Relaxed crystal structures

Hf2TlC (P63/mmc), no spin, relaxed in r2SCAN:
{"group": "P6_3/mmc", "cell": {"a": 3.334, "c": 14.749}, "sites": [["Hf", "4f", "1/3", "2/3", 0.5818], ["Tl", "2c", "1/3", "2/3", 0.25], ["C", "2a", 0, 0, 0]]}

Ti3PbC2 (P63/mmc), no spin, relaxed in r2SCAN:
{"group": "P6_3/mmc", "cell": {"a": 3.172, "c": 18.853}, "sites": [["Ti", "2a", 0, 0, 0], ["Ti", "4f", "1/3", "2/3", 0.1216], ["Pb", "2b", 0, 0, 0.25], ["C", "4f", "1/3", "2/3", 0.5678]]}
